Relaxed structures: amorphous Si50S30Se20

A learned potential made each cell by melting and quenching, and DFT then relaxed it at 0 K.

A cell of the glass, with its volume free (30 S, 20 Se and 50 Si atoms), relaxed in r2SCAN+rVV10:
100
Lattice="13.7731 0 0 0 13.7731 0 0 0 13.7731" pbc="T T T"
Si 3.253 7.99 0.201
Si 9.782 9.238 0.367
Si 8.964 11.433 0.477
Si 0.463 1.156 0.558
Se 1.719 4.337 0.675
Si 13.212 7.388 0.73
S 5.974 10.007 0.666
Se 2.741 1.327 0.931
Se 12.938 11.178 0.97
Si 11.982 5.457 1.294
S 6.699 6.461 1.381
S 5.299 13.008 1.463
S 8.371 1.692 1.704
Si 10.841 12.1 1.738
Si 3.547 11.726 1.867
Si 7.261 11.174 2.13
Si 0.042 4.352 2.274
Se 9.904 5.394 2.309
Si 3.784 8.165 2.518
Si 13.383 1.938 2.613
Si 9.748 8.768 2.73
Si 2.551 13.643 2.715
Si 11.597 0.306 2.903
Se 13.663 8.179 2.855
Si 6.013 7.607 3.063
S 3.305 10.161 3.313
Si 9.634 1.458 3.413
Si 7.595 9.281 3.402
S 10.704 10.671 3.365
Si 0.781 6.199 3.615
S 2.922 6.494 3.63
Si 0.727 0.461 4.07
Si 10.03 6.842 4.208
Se 8.418 13.444 4.443
Si 3.781 0.414 4.61
Se 5.289 2.16 4.621
Se 12.697 12.95 4.614
S 6.088 6.402 4.814
Si 10.048 3.044 5.134
S 5.059 12.602 5.336
Si 11.223 5.123 5.445
Si 6.421 0.425 5.49
Si 7.989 7.187 5.483
Si 13.509 5.604 5.599
S 8.122 3.796 5.695
Se 7.861 9.474 5.659
Se 1.977 0.645 5.989
Se 12.244 9.079 5.958
Se 0.856 3.806 6.512
Si 9.143 0.179 6.683
S 10.7 1.586 6.671
Se 2.021 8.173 6.951
Si 13.699 7.23 7.227
S 9.771 12.056 7.329
S 7.22 0.667 7.443
Si 8.765 4.706 7.559
S 10.901 4.847 7.602
S 8.032 6.695 7.58
Si 11.827 9.431 8.101
Si 0.825 5.2 8.333
S 4.737 6.514 8.567
Si 2.599 6.663 8.571
S 13.055 11.131 8.647
S 5.636 3.151 8.718
S 12.572 7.657 8.955
S 9.879 9.407 9.06
Si 7.617 3.637 9.382
Si 9.377 11.432 9.369
Si 5.124 4.888 9.876
Se 8.896 1.846 10.086
Se 7.293 11.458 10.324
S 2.045 7.614 10.412
Si 0.051 4.577 10.456
Si 12.57 11.379 10.681
S 13.655 2.446 10.778
S 7.055 5.131 10.82
Se 10.63 12.542 10.909
Se 11.902 5.643 11.222
S 0.24 12.805 11.344
Se 3.533 4.253 11.38
Si 1.777 5.789 11.444
S 12.693 9.419 11.522
Si 7.966 1.003 12.038
S 3.909 12.198 12.001
Si 7.765 12.437 12.385
Se 5.771 1.497 12.462
S 4.85 7.674 12.517
Se 8.557 8.041 12.589
Si 12.883 2.36 12.789
S 9.514 4.002 13.058
Si 11.63 4.345 13.068
Si 5.561 13.045 13.072
S 1.94 9.533 13.202
S 11.276 0.936 13.347
Si 12.085 9.263 13.541
Si 0.529 12.674 13.465
Si 9.4 1.972 13.587
Si 1.468 6.471 13.635
Si 2.615 11.51 13.553
Si 6.558 8.064 13.758

A cell of the glass, with its volume free (30 S, 20 Se and 50 Si atoms), relaxed in r2SCAN+rVV10:
100
Lattice="14.0879 0 0 0 14.0879 0 0 0 14.0879" pbc="T T T"
Si 11.062 3.918 0.04
Si 6.405 5.943 0.055
Si 12.301 5.963 0.145
Si 13.045 0.177 0.436
Si 3.332 3.179 0.353
Si 8.812 3.555 0.577
Se 10.149 6.701 0.624
S 7.415 10.836 0.567
Si 10.646 13.75 0.584
Si 6.724 8.855 0.929
S 14.03 12.404 0.915
Se 2.652 0.879 0.989
Si 1.011 3.533 1.096
Si 9.085 1.287 1.308
Si 3.775 6.915 1.402
Si 6.813 0.774 1.585
S 4.636 8.883 1.565
Si 11.129 9.922 1.601
Si 0.04 5.588 1.688
Se 1.544 7.397 1.66
S 13.153 9.198 1.731
Si 13.688 1.901 1.988
Si 11.763 3.217 2.229
Si 10.335 12.041 2.273
S 5.95 2.559 2.415
Si 6.623 5.976 2.475
Si 10.118 7.953 2.485
Si 7.637 3.895 2.602
Si 8.025 11.416 2.576
Si 7.817 8.021 2.792
S 4.543 12.342 2.937
Si 6.532 13.118 3.079
Se 4.468 5.679 3.186
Si 10.054 2.015 3.335
Si 12.519 5.164 3.384
Se 0.606 1.005 3.896
Se 11.642 12.565 4.113
Se 11.266 6.942 4.219
Se 7.57 9.821 4.217
Se 8.764 3.5 4.527
Si 11.06 0.551 4.915
Si 4.641 12.558 5.035
Se 6.648 13.595 5.31
Si 13.133 1.676 5.411
Si 12.871 4.027 5.433
Se 4.182 10.518 5.971
S 3.178 13.779 5.963
S 1.31 6.923 6.214
S 0.652 11.419 6.425
S 2.482 3.936 6.456
Se 5.107 6.593 6.469
S 9.689 0.544 6.581
Si 0.586 4.936 6.604
S 11.147 4.305 6.759
Si 2.687 11.924 6.907
Si 3.032 5.927 7.039
Se 8.67 7.808 7.18
S 8.55 11.35 7.24
Si 13.814 0.902 7.572
S 11.672 9.813 7.725
Si 13.816 12.663 7.892
Si 9.806 12.94 7.909
Si 9.577 9.664 8.095
Si 11.782 11.79 8.512
S 1.55 1.214 8.638
Si 11.999 3.927 8.654
Se 14.05 4.837 8.829
Si 5.165 6.912 8.758
S 12.117 1.662 8.875
S 3.054 12.001 8.998
Si 7.624 7.965 9.239
S 5.71 8.923 9.186
Se 3.109 6.208 9.333
Si 1.382 13.244 9.448
S 8.987 13.785 9.71
Se 6.937 5.859 9.786
Se 10.43 4.444 10.232
Se 9.123 9.268 10.329
S 11.771 11.747 10.66
Si 12.099 1.197 11.081
Si 10.588 13.486 11.088
S 3.523 0.15 11.669
S 13.484 4.349 11.784
Si 1.487 13.567 11.756
Si 11.618 3.32 11.892
S 2.669 3.438 12.243
Si 13.953 0.967 12.471
Se 0.656 9.904 12.473
S 12.99 7.258 12.671
Si 0.731 3.1 12.917
S 9.525 13.183 12.887
S 7.314 4.204 13.221
S 7.161 7.753 13.249
Si 1.29 11.894 13.391
S 11.03 10.049 13.54
S 4.31 6.02 13.632
S 6.086 0.162 13.738
Si 12.964 9.148 13.677
Si 3.973 13.792 13.71
Se 3.463 11.559 13.986

A cell of the glass, with its volume free (30 S, 20 Se and 50 Si atoms), relaxed in r2SCAN+rVV10:
100
Lattice="13.6114 0 0 0 13.6114 0 0 0 13.6114" pbc="T T T"
Se 0.397 9.034 0.279
Si 8.234 5.528 0.357
S 2.33 12.032 0.441
Si 4.456 1.21 0.465
Si 4.464 12.443 0.603
Se 8.732 10.772 0.698
Si 6.239 4.341 0.8
Si 7.596 8.948 1.432
Si 3.934 8.959 1.549
Si 1.987 10.2 1.464
Si 10.852 4.108 1.579
S 11.462 12.163 1.636
S 9.734 6.156 1.817
Se 3.742 6.722 1.771
S 12.819 4.715 1.861
S 2.338 3.333 2.212
Se 0.451 0.622 2.433
Si 9.967 10.971 2.586
Si 4.127 2.22 2.652
S 10.057 2.562 2.736
Si 5.81 9.641 2.755
Si 5.44 11.917 2.76
Se 6.009 3.536 2.939
Si 9.017 7.89 2.976
Si 12.598 12.761 3.325
S 7.072 13.257 3.309
S 10.712 9.11 3.405
Si 1.728 10.795 3.695
Si 12.98 4.476 4.055
Si 1.5 3.584 4.187
Si 8.666 12.073 4.247
Si 3.62 12.217 4.31
S 13.324 10.999 4.361
Si 1.185 1.282 4.536
Si 11.284 2.842 4.529
S 2.544 8.962 4.5
Si 3.444 0.932 4.606
S 12.815 6.54 4.685
Se 7.82 7.011 4.679
Si 6.539 8.922 4.87
Si 11.645 0.494 4.957
S 3.113 4.722 5.052
S 9.719 13.368 5.666
Se 7.831 10.6 5.798
Se 9.757 3.837 5.919
Se 0.002 0.266 6.231
Si 3.558 9.529 6.317
S 4.07 11.599 6.325
S 5.26 8.228 6.422
Si 13.33 6.736 6.787
Se 3.576 1.573 6.851
Se 13.316 3.469 6.913
Si 3.174 3.902 7.039
S 0.225 8.812 7.083
Si 11.314 4.339 7.527
Se 5.281 4.505 7.833
Si 1.294 5.294 7.763
S 11.518 6.426 7.949
Si 2.143 8.823 8.087
S 11.226 9.992 8.299
S 2.872 6.862 8.357
Se 11.267 0.843 8.844
Se 7.629 1.537 8.782
S 8.461 11.943 8.919
Si 10.868 3.056 9.436
Si 9.229 0.169 9.663
Si 9.679 10.377 9.69
S 8.662 8.493 9.812
Se 2.01 2.937 9.994
Si 0.771 4.886 9.974
Se 0.421 11.659 10.026
Si 8.575 3.126 10.121
Si 5.513 4.505 10.117
S 7.624 5.052 10.094
S 5.345 7.904 10.123
Si 12.369 10.139 10.093
Si 2.085 10.083 10.196
S 3.792 11.378 10.471
S 13.056 8.185 10.66
Si 12.442 3.904 10.961
S 5.131 2.63 11.086
Si 7.037 8.635 11.211
Si 4.45 6.268 11.265
Si 2.109 6.268 11.356
S 10.835 10.842 11.418
Se 6.95 10.871 11.704
Se 11.063 5.521 11.847
Si 1.28 8.492 11.784
Se 9.38 0.188 12.001
Si 1.591 2.921 12.224
Si 8.489 2.263 12.276
Si 4.791 11.006 12.349
S 13.099 2.424 12.396
S 2.602 1.202 12.96
Si 6.195 2.5 12.957
S 4.19 9.052 12.998
Si 9.819 4.059 13.101
Se 1.985 4.916 13.245
Si 7.105 7.469 13.287
Si 5.117 6.229 13.575

A cell of the glass, with its volume free (30 S, 20 Se and 50 Si atoms), relaxed in r2SCAN+rVV10:
100
Lattice="13.6993 0 0 0 13.6993 0 0 0 13.6993" pbc="T T T"
S 4.044 0.931 0.045
S 4.411 11.325 0.27
Si 9.285 3.798 0.383
Si 3.27 9.504 0.596
Se 4.887 7.919 0.969
S 11.877 8.35 1.153
Si 10.504 10 1.207
Si 11.574 12.162 1.22
Si 0.251 12.559 1.157
S 0.637 0.985 1.326
Si 8.558 7.193 2.09
S 7.611 11.232 2.144
Si 5.487 11.431 2.153
S 9.063 2.926 2.314
Se 10.496 0.057 2.517
Se 5.199 3.451 2.574
Si 2.292 9.851 2.647
Si 8.75 9.497 2.732
Se 5.387 13.677 2.67
Si 10.804 7.402 2.788
S 1.259 11.706 2.884
Si 4.105 7.384 3.086
S 12.194 5.845 3.231
Se 1.816 7.656 3.28
Si 5.308 5.451 3.695
Si 4.213 10.41 3.823
Si 7.614 6.071 3.922
Si 8.985 4.155 4.043
S 12.479 2.876 4.204
Se 12.393 10.17 4.38
Si 10.356 9.092 4.494
S 5.081 8.62 4.555
Si 11.243 4.568 4.658
Si 5.466 2.884 4.825
Si 10.594 13.539 4.831
Si 5.271 13.248 4.884
Si 7.766 2.689 5.372
S 3.835 11.777 5.39
Si 10.835 11.368 5.641
Se 4.513 4.753 5.721
Se 7.161 12.345 5.731
S 4.403 1.299 5.762
Si 12.082 1.425 5.752
S 0.322 0.504 5.933
Si 8.533 0.472 5.86
Se 7.632 7.08 6.024
Si 9.633 8.099 6.559
Si 11.674 4.945 6.944
Se 1.234 10.834 7.035
S 7.913 3.83 7.2
S 0.057 5.41 7.186
Si 13.609 12.659 7.359
S 9.238 9.928 7.581
S 11.598 12.113 7.593
Si 11.467 2.757 7.681
Se 5.593 9.308 8.126
Se 8.49 0.487 8.207
Si 10.477 6.545 8.193
Si 9.217 2.607 8.32
Se 5.535 5.476 8.78
S 4.228 12.568 8.844
Se 2.532 3.772 8.913
Si 2.214 11.776 8.881
Si 0.397 4.564 9.145
Se 12.928 2.567 9.414
Se 12.277 7.606 9.412
Se 0.653 13.288 9.434
Si 9.07 9.679 9.716
Si 4.59 10.628 9.692
Si 9.041 5.875 9.986
Si 6.862 8.908 9.995
Si 3.75 5.251 10.137
S 8.963 3.613 10.311
Si 6.827 6.55 10.29
S 2.991 7.228 10.291
S 2.58 10.248 10.281
S 9.265 11.745 10.319
S 5.511 1.968 10.646
Si 13.422 6.045 10.963
Si 10.771 8.583 10.982
S 5.87 10.246 11.356
Si 7.032 3.244 11.514
Si 11.492 4.901 11.556
S 12.148 10.107 11.633
S 1.892 1.906 11.656
Si 9.999 6.629 12.027
Si 1.713 7.04 11.998
Si 10.435 11.333 12.033
Si 3.959 2.322 12.145
Si 6.474 5.421 12.328
Si 4.204 4.645 12.363
S 1.255 12.305 12.967
S 11.013 13.105 13.018
S 1.571 8.912 13.065
Se 7.955 2.071 13.193
S 9.185 10.059 13.174
Si 1.948 0.607 13.367
Se 11.504 3.639 13.517
Se 2.378 5.404 13.491
Si 8.389 6.003 13.694

A cell of the glass, with its volume free (30 S, 20 Se and 50 Si atoms), relaxed in r2SCAN+rVV10:
100
Lattice="13.8853 0 0 0 13.8853 0 0 0 13.8853" pbc="T T T"
Si 11.81 2.101 0.105
Si 1.29 10.156 0.074
Se 8.852 11.579 0.166
Si 3.161 0.804 0.275
Si 11.116 11.825 0.253
Se 3.476 10.789 0.392
S 9.396 7.967 0.781
Se 0.417 12.962 1.038
Si 1.214 4.102 1.074
Si 4.78 6.7 1.112
Si 2.65 12.704 1.309
Si 8.725 9.835 1.654
S 6.551 9.73 1.845
Si 2.555 2.387 1.932
Si 12.714 7.08 1.882
S 11.107 1.852 2.079
Si 0.038 10.305 2.171
Si 10.438 7.144 2.485
Si 11.865 11.464 2.461
Si 13.504 4.978 2.597
Se 6.394 6.013 2.563
Se 3.358 7.746 2.557
Se 4.51 3.193 2.771
Se 9.681 5.049 3.046
Si 11.546 3.697 3.066
S 7.668 13.228 3.068
S 13.792 8.385 3.2
Se 0.909 1.808 3.406
Si 10.118 10.316 3.625
Si 2.827 12.503 3.653
S 12.201 13.217 3.683
Si 6.326 10.191 3.911
Si 4.967 7.039 4.026
S 1.188 11.031 4.06
S 10.05 8.248 4.282
Si 8.195 11.517 4.339
Si 6.258 0 4.569
Si 5.019 2.033 4.643
S 0.389 5.326 4.578
Si 4.874 11.917 4.689
Si 2.01 0.451 4.861
S 11.782 2.821 5.001
Si 13.402 12.197 5.112
S 6.004 8.487 5.2
S 3.807 5.863 5.39
S 6.363 3.404 5.644
Si 12.87 4.401 5.904
S 3.45 1.523 6.035
Si 11.654 10.886 5.966
S 7.41 0.527 6.301
S 0.596 13.595 6.309
Si 8.055 12.387 6.506
Si 5.131 4.806 6.676
S 4.381 11.461 6.742
S 11.545 5.839 6.762
Se 12.298 9.101 7.298
Si 10.269 12.329 7.268
Se 10.625 0.693 7.735
Si 6.284 11.543 7.748
Se 0.007 3.604 7.759
Se 6.513 6.101 7.935
S 3.904 3.984 8.227
Se 7.135 9.531 8.43
Si 12.389 5.132 8.582
Si 10.52 11.477 9.41
Si 4.996 5.336 9.456
Si 12.179 9.857 9.472
Se 5.985 1.111 9.728
S 10.734 4.337 9.686
Si 11.215 13.666 9.749
Se 13.469 13.862 9.707
Se 13.634 6.674 9.754
Si 5.887 12.695 9.771
Si 8.451 10.509 10.043
S 0.345 10.178 10.122
S 3.637 6.688 10.426
Se 3.792 12.454 10.679
S 2.555 1.967 10.892
Si 4.284 0.756 11.199
S 5.998 4.602 11.198
Se 8.828 8.565 11.19
Si 11.089 8.747 11.249
S 7.317 11.931 11.174
S 10.256 0.659 11.436
S 13.543 3.561 11.424
Si 11.672 4.573 11.591
Si 12.285 6.805 11.648
Si 13.77 13.344 11.935
Si 4.734 6.051 12.123
Si 0.094 11.012 12.103
Si 1.478 1.068 12.567
Si 11.67 13.87 12.924
Si 12.091 9.965 13.016
S 5.052 1.079 13.198
Se 5.658 7.819 13.216
Se 10.415 3.818 13.304
Si 0.102 2.809 13.371
S 1.444 8.044 13.502
Si 13.184 7.853 13.585
S 3.778 5.143 13.846

A cell of the glass, with its volume free (30 S, 20 Se and 50 Si atoms), relaxed in r2SCAN+rVV10:
100
Lattice="14.2302 0 0 0 14.2302 0 0 0 14.2302" pbc="T T T"
Si 0.721 3.717 0.036
S 4.201 2.744 0.267
Si 7.615 5.226 0.273
S 1.063 12.969 0.341
Si 6.167 1.959 0.375
Si 11.289 6.351 0.897
Se 9.466 13.968 0.891
Si 5.647 6.22 0.955
S 13.163 7.319 1.026
Si 7.212 13.765 1.004
Si 2.137 5.31 1.072
S 12.672 0.967 1.187
Si 10.135 11.729 1.312
Si 4.233 4.451 1.536
Se 6.441 11.705 1.525
Si 13.474 2.975 1.784
Si 11.673 4.422 2.182
S 9.805 7.216 2.172
S 6.539 1.151 2.298
Si 8.672 5.377 2.367
Si 1.018 13.479 2.449
S 13.013 10.371 2.501
Se 9.757 3.374 2.783
Se 5.981 7.594 2.78
Si 8.381 11.536 2.8
Se 2.009 1.284 2.915
Se 2.43 8.423 2.935
Si 13.011 13.739 3.035
Si 1.522 6.317 3.094
Si 13.542 6.963 3.135
Si 11.605 11.881 3.179
S 2.365 12.046 3.284
Se 4.192 3.608 3.682
Si 0.231 2.462 3.874
S 12.311 5.426 3.999
S 8.601 9.735 3.963
Si 7.196 6.079 4.079
Si 13.445 9.109 4.136
S 8.055 12.906 4.484
Se 4.909 10.125 4.827
Si 13.345 0.72 4.931
Si 1.386 8.939 4.935
Si 5.48 4.84 5.073
Si 2.012 5.701 5.28
Si 2.381 12.533 5.42
Si 8.253 11.098 5.571
Si 11.525 11.275 5.574
S 11.993 9.198 5.696
Si 0.998 3.682 5.762
S 8.305 6.829 5.769
Si 2.944 10.32 6.019
Se 4.332 13.683 6.003
Se 4.224 6.592 6.066
S 11.597 1.037 6.19
S 0.833 7.265 6.206
Si 0.584 13.776 6.341
S 2.344 2.091 6.354
S 6.023 3.42 6.549
Si 6.432 9.978 6.568
Si 6.661 7.674 6.932
S 13.113 12.223 6.934
S 9.874 11.365 6.957
Se 13.658 3.991 7.43
Si 12.267 14.07 7.815
Se 3.226 9.624 8.206
Si 4.403 12.945 8.179
Si 4.764 3.742 8.275
Si 2.745 2.511 8.428
Si 4.058 5.982 8.422
Si 5.251 10.779 8.382
Se 13.995 0.501 9.131
Si 0.986 3.938 9.121
Si 6.056 7.073 9.134
S 2.476 12.922 9.127
S 10.752 13.977 9.332
S 5.3 0.213 9.422
Se 1.992 6.042 9.436
Si 3.201 0.61 9.758
S 6.187 3.241 9.798
S 6.352 10.681 10.22
Si 6.565 5.223 10.466
Si 12.26 0.589 10.622
Si 6.172 8.649 10.93
S 8.609 5.12 11.017
S 11.954 2.641 11.131
Si 14.037 3.28 11.166
Se 3.009 0.979 12.032
Se 4.835 5.171 12.015
S 7.936 8.426 12.199
Se 4.378 8.982 12.316
Se 12.462 13.347 12.38
Se 13.968 5.043 12.632
Si 0.999 1.916 12.685
Si 8.606 6.429 12.698
Se 10.871 6.59 12.904
S 6.296 0.21 13.409
Si 4.362 6.979 13.365
Si 13.963 0.185 13.728
S 7.655 3.219 13.739
S 2.296 6.934 13.891
